Relaxed structures: F-43m CdS(100) on C2/c NdB3O6(10-1)

4 cells of CdS(100) on 1 of NdB3O6(10-1), with [01-1] along [101]; the film is strained by −2.5% and −4.9% in the plane and +5.5% along its normal. The learned potential PET-MAD placed the film on the substrate, for up to three pairs of terminations. DFT then relaxed up to 6 Å on each side of the interface, with the rest of the substrate held and the rest of the film rigid, and the same atoms of each slab alone.

The interface (36 B, 32 Cd, 12 Nd, 72 O and 32 S atoms), relaxed in r2SCAN+rVV10:
184
Lattice="7.883 0 0 0 8.0825 0 0 0 56" pbc="T T F"
O 7.357 0.784 6.935
O 1.755 1.524 6.907
O 5.7 2.519 6.906
O 3.417 3.253 6.935
B 0.853 0.516 7.01
B 4.795 3.525 7.005
O 5.072 4.854 7.158
O 1.135 7.272 7.17
B 6.581 1.766 7.713
B 2.64 2.273 7.713
Nd 2.698 5.584 7.809
Nd 6.638 6.537 7.806
O 0.302 4.735 7.947
O 4.246 7.383 7.953
B 4.462 0.549 8.39
B 0.521 3.487 8.388
O 3.505 1.509 8.622
O 7.449 2.526 8.624
O 5.798 0.878 8.69
O 1.858 3.164 8.691
O 3.698 4.951 10.104
O 5.989 5.578 10.129
O 2.047 6.545 10.128
O 7.64 7.17 10.102
B 5.043 4.598 10.34
B 1.101 7.526 10.336
O 1.333 0.692 10.691
O 5.276 3.35 10.698
Nd 6.847 1.593 10.946
Nd 2.905 2.45 10.944
B 2.915 5.821 11.034
B 6.858 6.303 11.034
O 4.491 0.691 11.303
O 0.549 3.35 11.304
B 0.792 4.586 11.705
B 4.734 7.538 11.704
O 2.142 4.934 11.949
O 7.722 5.565 11.925
O 3.781 6.559 11.925
O 6.083 7.19 11.949
O 7.85 0.892 13.271
O 2.27 1.524 13.295
O 6.211 2.518 13.295
O 3.909 3.149 13.271
B 1.32 0.536 13.49
B 5.261 3.506 13.49
O 5.488 4.76 13.86
O 1.547 7.364 13.86
B 7.081 1.779 14.184
B 3.14 2.262 14.184
Nd 3.14 5.634 14.184
Nd 7.081 6.49 14.184
O 0.791 4.76 14.508
O 4.733 7.364 14.508
B 4.96 0.536 14.879
B 1.018 3.506 14.879
O 6.312 0.892 15.098
O 4.01 1.524 15.073
O 0.068 2.518 15.073
O 2.371 3.149 15.098
O 4.138 4.934 16.42
O 6.44 5.565 16.444
O 2.499 6.559 16.444
O 0.196 7.19 16.42
B 5.491 4.577 16.638
B 1.549 7.547 16.638
O 1.776 0.718 17.009
O 5.717 3.323 17.009
Nd 7.31 1.593 17.333
Nd 3.369 2.449 17.333
B 3.369 5.82 17.333
B 7.31 6.304 17.333
O 4.962 0.718 17.657
O 1.02 3.323 17.657
B 1.247 4.577 18.028
B 5.189 7.547 18.028
O 2.6 4.934 18.246
O 0.297 5.565 18.222
O 4.239 6.559 18.222
O 6.542 7.19 18.246
O 2.679 1.56 19.635
O 6.633 2.51 19.637
O 0.38 0.891 19.669
O 4.331 3.154 19.662
B 1.748 0.547 19.796
B 5.693 3.513 19.807
O 2.004 7.355 20.034
O 5.942 4.785 20.07
Nd 3.61 5.671 20.459
Nd 7.56 6.489 20.453
B 7.493 1.798 20.56
B 3.552 2.262 20.554
O 5.224 7.421 20.725
O 1.275 4.738 20.759
B 5.386 0.561 21.2
B 1.448 3.507 21.21
O 6.704 0.968 21.513
O 4.383 1.486 21.457
O 0.464 2.559 21.453
O 2.776 3.112 21.499
O 4.681 5.056 22.59
O 0.757 7.173 22.598
O 6.999 5.51 22.672
O 3.067 6.723 22.684
B 5.965 4.641 22.965
B 2.029 7.553 23.045
B 7.805 6.363 23.54
O 6.074 3.45 23.57
B 3.876 5.866 23.553
Nd 3.721 2.516 23.726
O 2.147 0.593 23.787
Nd 7.635 1.647 23.751
O 1.373 3.315 24.099
O 5.295 0.824 24.232
O 3.051 4.88 24.24
O 6.994 7.355 24.226
B 1.69 4.613 24.255
B 5.631 7.601 24.304
O 0.753 5.617 24.475
O 4.715 6.585 24.482
Cd 3.163 7.917 26.097
Cd 7.271 4.712 26.333
S 3.342 2.2 26.689
S 7.283 2.324 26.694
S 2.769 5.832 27.189
S 6.755 6.844 27.238
Cd 5.302 2.094 28.342
Cd 1.383 2.455 28.335
Cd 4.801 6.144 28.663
Cd 0.907 6.54 28.723
S 5.009 0.215 30.022
S 1.096 0.552 30.036
S 5.036 4.05 30.008
S 1.071 4.346 30.013
Cd 3.05 0.269 31.581
Cd 6.992 0.269 31.581
Cd 3.05 4.31 31.581
Cd 6.992 4.31 31.581
S 3.05 2.289 33.095
S 6.992 2.289 33.095
S 3.05 6.331 33.095
S 6.992 6.331 33.095
Cd 1.079 2.29 34.672
Cd 5.021 2.29 34.672
Cd 1.079 6.331 34.672
Cd 5.021 6.331 34.672
S 1.079 0.269 36.186
S 5.021 0.269 36.186
S 1.079 4.31 36.186
S 5.021 4.31 36.186
Cd 3.05 0.269 37.763
Cd 6.992 0.269 37.763
Cd 3.05 4.31 37.763
Cd 6.992 4.31 37.763
S 3.05 2.289 39.276
S 6.992 2.289 39.276
S 3.05 6.331 39.276
S 6.992 6.331 39.276
Cd 1.079 2.29 40.853
Cd 5.021 2.29 40.853
Cd 1.079 6.331 40.853
Cd 5.021 6.331 40.853
S 1.079 0.269 42.367
S 5.021 0.269 42.367
S 1.079 4.31 42.367
S 5.021 4.31 42.367
Cd 3.05 0.269 43.944
Cd 6.992 0.269 43.944
Cd 3.05 4.31 43.944
Cd 6.992 4.31 43.944
S 3.048 2.302 45.446
S 6.99 2.278 45.446
S 3.049 6.319 45.446
S 6.989 6.343 45.446
Cd 1.078 2.286 47.032
Cd 5.02 2.289 47.029
Cd 1.079 6.33 47.029
Cd 5.019 6.328 47.032
S 1.416 0.267 48.578
S 4.689 0.268 48.574
S 0.747 4.309 48.574
S 5.358 4.308 48.578
Cd 6.994 0.259 48.854
Cd 3.052 4.301 48.854

The strained slab of F-43m CdS(100) alone (32 Cd and 32 S atoms), relaxed in r2SCAN+rVV10:
64
Lattice="7.883 0 0 0 8.0825 0 0 0 35.84" pbc="T T F"
Cd 3.103 0.357 6.814
Cd 7.043 4.397 6.814
S 7.044 2.077 7.058
S 3.099 2.675 7.067
S 3.106 6.118 7.058
S 7.043 6.716 7.066
Cd 1.127 2.367 8.662
Cd 5.076 2.37 8.658
Cd 1.137 6.409 8.658
Cd 5.071 6.411 8.662
S 1.144 0.347 10.19
S 5.064 0.351 10.19
S 1.122 4.39 10.189
S 5.086 4.39 10.19
Cd 3.105 0.342 11.753
Cd 7.046 0.342 11.753
Cd 3.105 4.383 11.753
Cd 7.046 4.383 11.753
S 3.104 2.362 13.267
S 7.046 2.362 13.267
S 3.104 6.404 13.267
S 7.046 6.404 13.267
Cd 1.134 2.362 14.844
Cd 5.075 2.362 14.844
Cd 1.134 6.404 14.844
Cd 5.075 6.404 14.844
S 1.134 0.342 16.358
S 5.075 0.342 16.358
S 1.134 4.383 16.358
S 5.075 4.383 16.358
Cd 3.105 0.342 17.935
Cd 7.046 0.342 17.935
Cd 3.105 4.383 17.935
Cd 7.046 4.383 17.935
S 3.104 2.362 19.448
S 7.046 2.362 19.448
S 3.104 6.404 19.448
S 7.046 6.404 19.448
Cd 1.134 2.362 21.026
Cd 5.075 2.362 21.026
Cd 1.134 6.404 21.026
Cd 5.075 6.404 21.026
S 1.134 0.342 22.539
S 5.075 0.342 22.539
S 1.134 4.383 22.539
S 5.075 4.383 22.539
Cd 3.105 0.342 24.116
Cd 7.046 0.342 24.116
Cd 3.105 4.383 24.116
Cd 7.046 4.383 24.116
S 3.102 2.374 25.618
S 7.045 2.351 25.618
S 3.103 6.392 25.618
S 7.044 6.416 25.618
Cd 1.132 2.359 27.204
Cd 5.075 2.362 27.201
Cd 1.133 6.403 27.201
Cd 5.074 6.401 27.204
S 1.471 0.339 28.75
S 4.743 0.341 28.746
S 0.802 4.382 28.746
S 5.412 4.381 28.75
Cd 7.048 0.332 29.026
Cd 3.107 4.373 29.026

The interface (36 B, 32 Cd, 12 Nd, 72 O and 32 S atoms), relaxed in r2SCAN+rVV10:
184
Lattice="7.883 0 0 0 8.0825 0 0 0 57.6" pbc="T T F"
O 7.357 0.784 7.019
O 1.755 1.524 6.991
O 5.7 2.519 6.99
O 3.417 3.253 7.019
B 0.853 0.516 7.095
B 4.795 3.525 7.089
O 5.072 4.854 7.242
O 1.135 7.272 7.255
B 6.581 1.766 7.797
B 2.64 2.273 7.798
Nd 2.698 5.584 7.893
Nd 6.638 6.537 7.891
O 0.302 4.735 8.031
O 4.246 7.383 8.037
B 4.462 0.549 8.474
B 0.521 3.487 8.472
O 3.505 1.509 8.706
O 7.449 2.526 8.708
O 5.798 0.878 8.774
O 1.858 3.164 8.775
O 3.698 4.951 10.188
O 5.989 5.578 10.213
O 2.047 6.545 10.212
O 7.64 7.17 10.186
B 5.043 4.598 10.424
B 1.101 7.526 10.42
O 1.333 0.692 10.775
O 5.276 3.35 10.782
Nd 6.847 1.593 11.031
Nd 2.905 2.45 11.028
B 2.915 5.821 11.118
B 6.858 6.303 11.118
O 4.491 0.691 11.387
O 0.549 3.35 11.389
B 0.792 4.586 11.789
B 4.734 7.538 11.788
O 2.142 4.934 12.033
O 7.722 5.565 12.009
O 3.781 6.559 12.009
O 6.083 7.19 12.033
O 7.85 0.892 13.355
O 2.27 1.524 13.38
O 6.211 2.518 13.38
O 3.909 3.149 13.355
B 1.32 0.536 13.574
B 5.261 3.506 13.574
O 5.488 4.76 13.945
O 1.547 7.364 13.945
B 7.081 1.779 14.269
B 3.14 2.262 14.269
Nd 3.14 5.634 14.269
Nd 7.081 6.49 14.269
O 0.791 4.76 14.592
O 4.733 7.364 14.592
B 4.96 0.536 14.963
B 1.018 3.506 14.963
O 6.312 0.892 15.182
O 4.01 1.524 15.157
O 0.068 2.518 15.157
O 2.371 3.149 15.182
O 4.138 4.934 16.504
O 6.44 5.565 16.528
O 2.499 6.559 16.528
O 0.196 7.19 16.504
B 5.491 4.577 16.722
B 1.549 7.547 16.722
O 1.776 0.718 17.093
O 5.717 3.323 17.093
Nd 7.31 1.593 17.417
Nd 3.369 2.449 17.417
B 3.369 5.82 17.417
B 7.31 6.304 17.417
O 4.962 0.718 17.741
O 1.02 3.323 17.741
B 1.247 4.577 18.112
B 5.189 7.547 18.112
O 2.6 4.934 18.33
O 0.297 5.565 18.306
O 4.239 6.559 18.306
O 6.542 7.19 18.33
O 0.458 0.893 19.621
O 4.4 3.148 19.621
O 2.761 1.503 19.678
O 6.702 2.538 19.678
B 1.798 0.534 19.899
B 5.74 3.507 19.899
O 5.943 4.747 20.337
O 2.001 7.376 20.337
B 7.579 1.776 20.53
B 3.637 2.265 20.53
Nd 3.596 5.639 20.638
Nd 7.537 6.484 20.638
O 1.252 4.775 20.959
O 5.194 7.348 20.959
B 5.448 0.529 21.275
B 1.507 3.511 21.275
O 6.819 0.863 21.434
O 4.526 1.548 21.417
O 0.584 2.493 21.417
O 2.877 3.178 21.434
O 4.579 4.902 23.006
O 6.865 5.618 23.01
O 2.923 6.504 23.011
O 0.638 7.221 23.005
B 5.957 4.577 23.088
B 2.016 7.545 23.088
O 2.286 0.76 23.184
O 6.227 3.28 23.185
Nd 7.813 1.599 23.622
Nd 3.871 2.44 23.622
O 5.444 0.623 23.878
O 1.503 3.416 23.881
B 3.823 5.811 23.935
B 7.765 6.311 23.935
B 1.702 4.602 24.458
B 5.644 7.52 24.457
O 3.042 4.901 24.847
O 0.745 5.538 24.773
O 4.687 6.585 24.772
O 6.984 7.221 24.847
S 1.426 1.332 26.16
S 5.367 2.702 26.161
Cd 4.069 4.672 26.992
Cd 0.129 7.442 26.99
Cd 3.73 0.975 27.352
Cd 7.671 3.057 27.353
S 7.665 5.443 28.461
S 3.724 6.671 28.462
S 7.238 1.168 28.958
S 3.296 2.862 28.958
Cd 1.73 6.038 30.147
Cd 5.672 6.075 30.147
Cd 1.334 2 30.271
Cd 5.276 2.03 30.271
S 1.567 4.036 31.748
S 5.509 4.036 31.748
S 1.567 8.077 31.748
S 5.509 8.077 31.748
Cd 3.538 4.036 33.325
Cd 7.48 4.036 33.325
Cd 3.538 8.077 33.325
Cd 7.48 8.077 33.325
S 3.538 2.015 34.839
S 7.479 2.015 34.839
S 3.538 6.056 34.839
S 7.479 6.056 34.839
Cd 1.567 2.015 36.416
Cd 5.509 2.015 36.416
Cd 1.567 6.056 36.416
Cd 5.509 6.056 36.416
S 1.567 4.036 37.93
S 5.509 4.036 37.93
S 1.567 8.077 37.93
S 5.509 8.077 37.93
Cd 3.538 4.036 39.507
Cd 7.48 4.036 39.507
Cd 3.538 8.077 39.507
Cd 7.48 8.077 39.507
S 3.538 2.015 41.02
S 7.479 2.015 41.02
S 3.538 6.056 41.02
S 7.479 6.056 41.02
Cd 1.567 2.015 42.598
Cd 5.509 2.015 42.598
Cd 1.567 6.056 42.598
Cd 5.509 6.056 42.598
S 1.567 4.036 44.111
S 5.509 4.036 44.111
S 1.567 8.077 44.111
S 5.509 8.077 44.111
Cd 3.554 4.036 45.682
Cd 7.462 4.04 45.683
Cd 3.52 8.081 45.683
Cd 7.496 8.077 45.682
S 3.554 2.02 47.204
S 7.49 2.014 47.199
S 3.548 6.055 47.199
S 7.495 6.061 47.204
Cd 5.536 1.573 48.735
Cd 1.589 2.447 48.725
Cd 1.595 5.614 48.735
Cd 5.53 6.488 48.725
S 1.49 4.024 50.499
S 5.431 8.066 50.499

The strained slab of F-43m CdS(100) alone (32 Cd and 32 S atoms), relaxed in r2SCAN+rVV10:
64
Lattice="7.883 0 0 0 8.0825 0 0 0 38.4" pbc="T T F"
S 1.105 0.837 6.73
S 5.048 3.205 6.73
Cd 3.242 1.621 7.651
Cd 7.186 2.424 7.653
Cd 4.365 4.571 8.689
Cd 0.419 7.552 8.689
S 7.637 5.486 9.759
S 3.696 6.631 9.764
S 7.445 1.567 9.977
S 3.504 2.472 9.976
Cd 1.769 6.006 11.353
Cd 5.711 6.101 11.354
Cd 1.527 2.03 11.457
Cd 5.465 1.994 11.456
S 1.652 4.033 12.927
S 5.594 4.033 12.927
S 1.652 8.075 12.927
S 5.594 8.075 12.927
Cd 3.623 4.033 14.504
Cd 7.565 4.033 14.504
Cd 3.623 8.075 14.504
Cd 7.565 8.075 14.504
S 3.623 2.013 16.018
S 7.565 2.013 16.018
S 3.623 6.054 16.018
S 7.565 6.054 16.018
Cd 1.653 2.013 17.595
Cd 5.594 2.013 17.595
Cd 1.653 6.054 17.595
Cd 5.594 6.054 17.595
S 1.652 4.033 19.109
S 5.594 4.033 19.109
S 1.652 8.075 19.109
S 5.594 8.075 19.109
Cd 3.623 4.033 20.686
Cd 7.565 4.033 20.686
Cd 3.623 8.075 20.686
Cd 7.565 8.075 20.686
S 3.623 2.013 22.2
S 7.565 2.013 22.2
S 3.623 6.054 22.2
S 7.565 6.054 22.2
Cd 1.653 2.013 23.777
Cd 5.594 2.013 23.777
Cd 1.653 6.054 23.777
Cd 5.594 6.054 23.777
S 1.652 4.033 25.291
S 5.594 4.033 25.291
S 1.652 8.075 25.291
S 5.594 8.075 25.291
Cd 3.639 4.033 26.861
Cd 7.547 4.037 26.863
Cd 3.605 8.079 26.863
Cd 7.581 8.075 26.861
S 3.639 2.017 28.383
S 7.575 2.011 28.379
S 3.634 6.052 28.379
S 7.581 6.059 28.383
Cd 5.622 1.57 29.915
Cd 1.674 2.444 29.904
Cd 1.68 5.611 29.915
Cd 5.615 6.485 29.904
S 1.575 4.022 31.678
S 5.516 8.063 31.678
